Relaxed structures from a DFT study of HF adsorbed on Al-terminated θ-CuAl2(001) precovered with 10.9 F per nm²

They can include metastable forms and reference structures, such as a clean host or a free molecule. Learned potentials proposed many of the starting structures, and made any amorphous part.

A slab (Al64Cu24F17H), relaxed in rev-vdW-DF2 with the first 48 atoms held:
106
Lattice="12.0884 0 0 0 12.0884 0 0 0 22.5" pbc="T T F"
Al 3.979 0.957 6
Al 10.023 0.957 6
Al 0.957 2.065 6
Al 7.001 2.065 6
Al 5.088 3.979 6
Al 11.132 3.979 6
Al 2.065 5.088 6
Al 8.11 5.088 6
Al 3.979 7.001 6
Al 10.023 7.001 6
Al 0.957 8.11 6
Al 7.001 8.11 6
Al 5.088 10.023 6
Al 11.132 10.023 6
Al 2.065 11.132 6
Al 8.11 11.132 6
Cu 0 0 7.218
Cu 6.044 0 7.218
Cu 3.022 3.022 7.218
Cu 9.066 3.022 7.218
Cu 0 6.044 7.218
Cu 6.044 6.044 7.218
Cu 3.022 9.066 7.218
Cu 9.066 9.066 7.218
Al 2.065 0.957 8.435
Al 8.11 0.957 8.435
Al 5.088 2.065 8.435
Al 11.132 2.065 8.435
Al 0.957 3.979 8.435
Al 7.001 3.979 8.435
Al 3.979 5.088 8.435
Al 10.023 5.088 8.435
Al 2.065 7.001 8.435
Al 8.11 7.001 8.435
Al 5.088 8.11 8.435
Al 11.132 8.11 8.435
Al 0.957 10.023 8.435
Al 7.001 10.023 8.435
Al 3.979 11.132 8.435
Al 10.023 11.132 8.435
Cu 0 0 9.653
Cu 6.044 0 9.653
Cu 3.022 3.022 9.653
Cu 9.066 3.022 9.653
Cu 0 6.044 9.653
Cu 6.044 6.044 9.653
Cu 3.022 9.066 9.653
Cu 9.066 9.066 9.653
Al 2.17 5.218 10.627
Al 5.143 9.927 10.645
Al 11.259 3.846 10.742
Al 8.128 5.13 10.735
Al 2.104 11.157 10.657
Al 3.974 0.96 10.783
Al 10.068 7.136 10.849
Al 11.175 9.984 10.827
Al 8.2 11.267 10.765
Al 7.046 2.017 10.937
Al 5.121 3.95 10.876
Al 4.081 7.046 10.863
Al 7.058 7.995 10.88
Al 1.001 8.122 10.949
Al 10.1 1.069 10.971
Al 1.011 1.96 11.015
Cu 8.986 9.164 12.049
Cu 3.049 2.939 12.108
Cu 0.028 6.104 12.059
Cu 3.138 8.954 12.084
Cu 6.017 12.069 12.086
Cu 9.043 3.071 12.173
Cu 6.084 6.024 12.155
Cu 12.043 12.026 12.191
Al 9.973 5.229 12.71
Al 6.751 9.877 12.783
Al 1.076 4.137 12.87
Al 3.646 5.263 12.944
Al 3.929 11.075 12.871
Al 1.372 10.296 13.093
Al 6.992 3.973 13.182
Al 10.014 11.057 13.166
Al 4.871 1.756 13.306
Al 2.315 0.906 13.579
Al 11.759 1.663 13.806
Al 4.535 7.673 13.849
F 9.149 6.156 14.027
Al 0.449 7.381 13.977
F 8.815 0.02 14.059
F 5.764 9.121 14.132
Al 8.822 1.816 14.199
F 5.805 2.998 14.175
F 0.098 3.406 14.216
Al 9.534 8.464 14.2
Al 7.206 6.511 14.274
F 0.748 9.181 14.373
F 3.762 1.442 14.739
F 10.08 10.072 14.833
F 1.082 1.217 14.913
F 7.304 4.83 14.879
F 10.959 7.64 14.926
F 10.466 1.708 15.036
F 5.709 6.907 15.177
F 8.119 7.899 15.186
F 1.452 6.914 15.358
H 2.57 7.532 15.442
F 3.484 8.066 15.396
F 7.851 2.051 15.534

A slab (Al64Cu24F17H), relaxed in rev-vdW-DF2 with the first 48 atoms held:
106
Lattice="12.0884 0 0 0 12.0884 0 0 0 22.5" pbc="T T F"
Al 3.979 0.957 6
Al 10.023 0.957 6
Al 0.957 2.065 6
Al 7.001 2.065 6
Al 5.088 3.979 6
Al 11.132 3.979 6
Al 2.065 5.088 6
Al 8.11 5.088 6
Al 3.979 7.001 6
Al 10.023 7.001 6
Al 0.957 8.11 6
Al 7.001 8.11 6
Al 5.088 10.023 6
Al 11.132 10.023 6
Al 2.065 11.132 6
Al 8.11 11.132 6
Cu 0 0 7.218
Cu 6.044 0 7.218
Cu 3.022 3.022 7.218
Cu 9.066 3.022 7.218
Cu 0 6.044 7.218
Cu 6.044 6.044 7.218
Cu 3.022 9.066 7.218
Cu 9.066 9.066 7.218
Al 2.065 0.957 8.435
Al 8.11 0.957 8.435
Al 5.088 2.065 8.435
Al 11.132 2.065 8.435
Al 0.957 3.979 8.435
Al 7.001 3.979 8.435
Al 3.979 5.088 8.435
Al 10.023 5.088 8.435
Al 2.065 7.001 8.435
Al 8.11 7.001 8.435
Al 5.088 8.11 8.435
Al 11.132 8.11 8.435
Al 0.957 10.023 8.435
Al 7.001 10.023 8.435
Al 3.979 11.132 8.435
Al 10.023 11.132 8.435
Cu 0 0 9.653
Cu 6.044 0 9.653
Cu 3.022 3.022 9.653
Cu 9.066 3.022 9.653
Cu 0 6.044 9.653
Cu 6.044 6.044 9.653
Cu 3.022 9.066 9.653
Cu 9.066 9.066 9.653
Al 2.161 5.251 10.623
Al 5.143 9.916 10.645
Al 5.189 3.841 10.689
Al 11.239 3.871 10.742
Al 8.228 5.202 10.676
Al 2.108 11.15 10.653
Al 3.97 0.937 10.792
Al 11.193 9.98 10.849
Al 8.185 11.256 10.752
Al 10.095 1.052 10.925
Al 7.112 1.945 10.924
Al 4.095 7.061 10.921
Al 7.061 8.003 10.908
Al 1.001 1.954 10.973
Al 10.124 7.185 10.956
Al 1.016 8.107 10.981
Cu 6.009 0.001 12.089
Cu 3.049 2.879 12.115
Cu 9.115 3.076 12.124
Cu 6.068 5.988 12.082
Cu 0.033 6.09 12.108
Cu 3.141 8.926 12.135
Cu 8.97 9.187 12.079
Cu 12.034 12.038 12.17
Al 3.822 5.042 12.733
Al 6.928 3.888 12.8
Al 1.028 4.048 12.787
Al 9.953 5.222 12.809
Al 6.728 9.922 12.796
Al 3.937 11.072 12.862
Al 1.387 10.342 13.085
Al 9.894 11.239 13.08
Al 4.934 1.808 13.319
Al 2.395 0.916 13.611
Al 11.824 1.579 13.866
Al 7.398 6.828 13.875
Al 4.575 7.659 13.902
Al 0.52 7.464 13.964
F 8.738 0.195 14.073
F 5.93 3.087 14.138
Al 8.905 1.993 14.234
F 0.136 3.34 14.201
F 8.901 5.795 14.247
F 3.667 5.977 14.246
Al 9.673 8.705 14.214
F 5.786 9.154 14.167
F 0.704 9.289 14.376
F 3.858 1.474 14.764
F 10.132 10.293 14.842
F 10.979 7.69 14.882
F 1.162 1.182 14.959
F 5.977 6.876 15
F 10.528 1.683 15.08
F 8.29 8.017 15.101
F 1.52 7.1 15.38
H 2.663 7.668 15.493
F 3.616 8.149 15.461
F 8.031 2.435 15.584

A slab (Al64Cu24F16), relaxed in rev-vdW-DF2 with the first 48 atoms held:
104
Lattice="12.0884 0 0 0 12.0884 0 0 0 22.5" pbc="T T F"
Al 3.979 0.957 6
Al 10.023 0.957 6
Al 0.957 2.065 6
Al 7.001 2.065 6
Al 5.088 3.979 6
Al 11.132 3.979 6
Al 2.065 5.088 6
Al 8.11 5.088 6
Al 3.979 7.001 6
Al 10.023 7.001 6
Al 0.957 8.11 6
Al 7.001 8.11 6
Al 5.088 10.023 6
Al 11.132 10.023 6
Al 2.065 11.132 6
Al 8.11 11.132 6
Cu 0 0 7.218
Cu 6.044 0 7.218
Cu 3.022 3.022 7.218
Cu 9.066 3.022 7.218
Cu 0 6.044 7.218
Cu 6.044 6.044 7.218
Cu 3.022 9.066 7.218
Cu 9.066 9.066 7.218
Al 2.065 0.957 8.435
Al 8.11 0.957 8.435
Al 5.088 2.065 8.435
Al 11.132 2.065 8.435
Al 0.957 3.979 8.435
Al 7.001 3.979 8.435
Al 3.979 5.088 8.435
Al 10.023 5.088 8.435
Al 2.065 7.001 8.435
Al 8.11 7.001 8.435
Al 5.088 8.11 8.435
Al 11.132 8.11 8.435
Al 0.957 10.023 8.435
Al 7.001 10.023 8.435
Al 3.979 11.132 8.435
Al 10.023 11.132 8.435
Cu 0 0 9.653
Cu 6.044 0 9.653
Cu 3.022 3.022 9.653
Cu 9.066 3.022 9.653
Cu 0 6.044 9.653
Cu 6.044 6.044 9.653
Cu 3.022 9.066 9.653
Cu 9.066 9.066 9.653
Al 2.142 5.197 10.629
Al 11.264 3.843 10.743
Al 8.12 5.13 10.737
Al 5.143 9.938 10.656
Al 2.094 11.146 10.684
Al 3.965 0.954 10.784
Al 4.046 7.015 10.806
Al 10.063 7.124 10.836
Al 11.17 9.977 10.82
Al 8.223 11.28 10.755
Al 7.053 2.019 10.94
Al 5.126 3.941 10.871
Al 7.05 8.006 10.873
Al 1.001 8.11 10.949
Al 10.12 1.074 11.007
Al 1.008 1.938 11.037
Cu 9.002 9.14 12.04
Cu 6.013 0.003 12.08
Cu 3.038 2.941 12.11
Cu 0.021 6.112 12.061
Cu 3.144 8.956 12.076
Cu 9.045 3.071 12.179
Cu 6.072 6.032 12.159
Cu 12.052 11.98 12.219
Al 9.967 5.234 12.71
Al 6.821 9.939 12.762
Al 1.058 4.143 12.886
Al 3.625 5.249 12.932
Al 3.927 11.074 12.883
Al 1.351 10.214 13.126
Al 7.022 4.004 13.2
Al 10.049 10.968 13.217
Al 4.885 1.786 13.301
Al 4.671 7.686 13.544
Al 2.334 0.898 13.597
Al 11.773 1.641 13.816
F 9.136 6.227 13.985
Al 0.506 7.228 14.107
F 5.858 9.163 14.082
F 8.854 12.049 14.078
Al 8.828 1.765 14.168
F 5.814 3.039 14.17
F 0.09 3.388 14.217
Al 9.533 8.32 14.178
Al 7.075 6.558 14.33
F 0.84 9.036 14.403
F 3.781 1.466 14.736
F 10.078 9.957 14.824
F 1.096 1.203 14.924
F 7.274 4.904 14.93
F 10.966 7.57 14.947
F 10.463 1.685 15.028
F 5.531 7.011 15.155
F 8.059 7.881 15.193
F 1.397 6.522 15.337
F 7.83 2.017 15.481
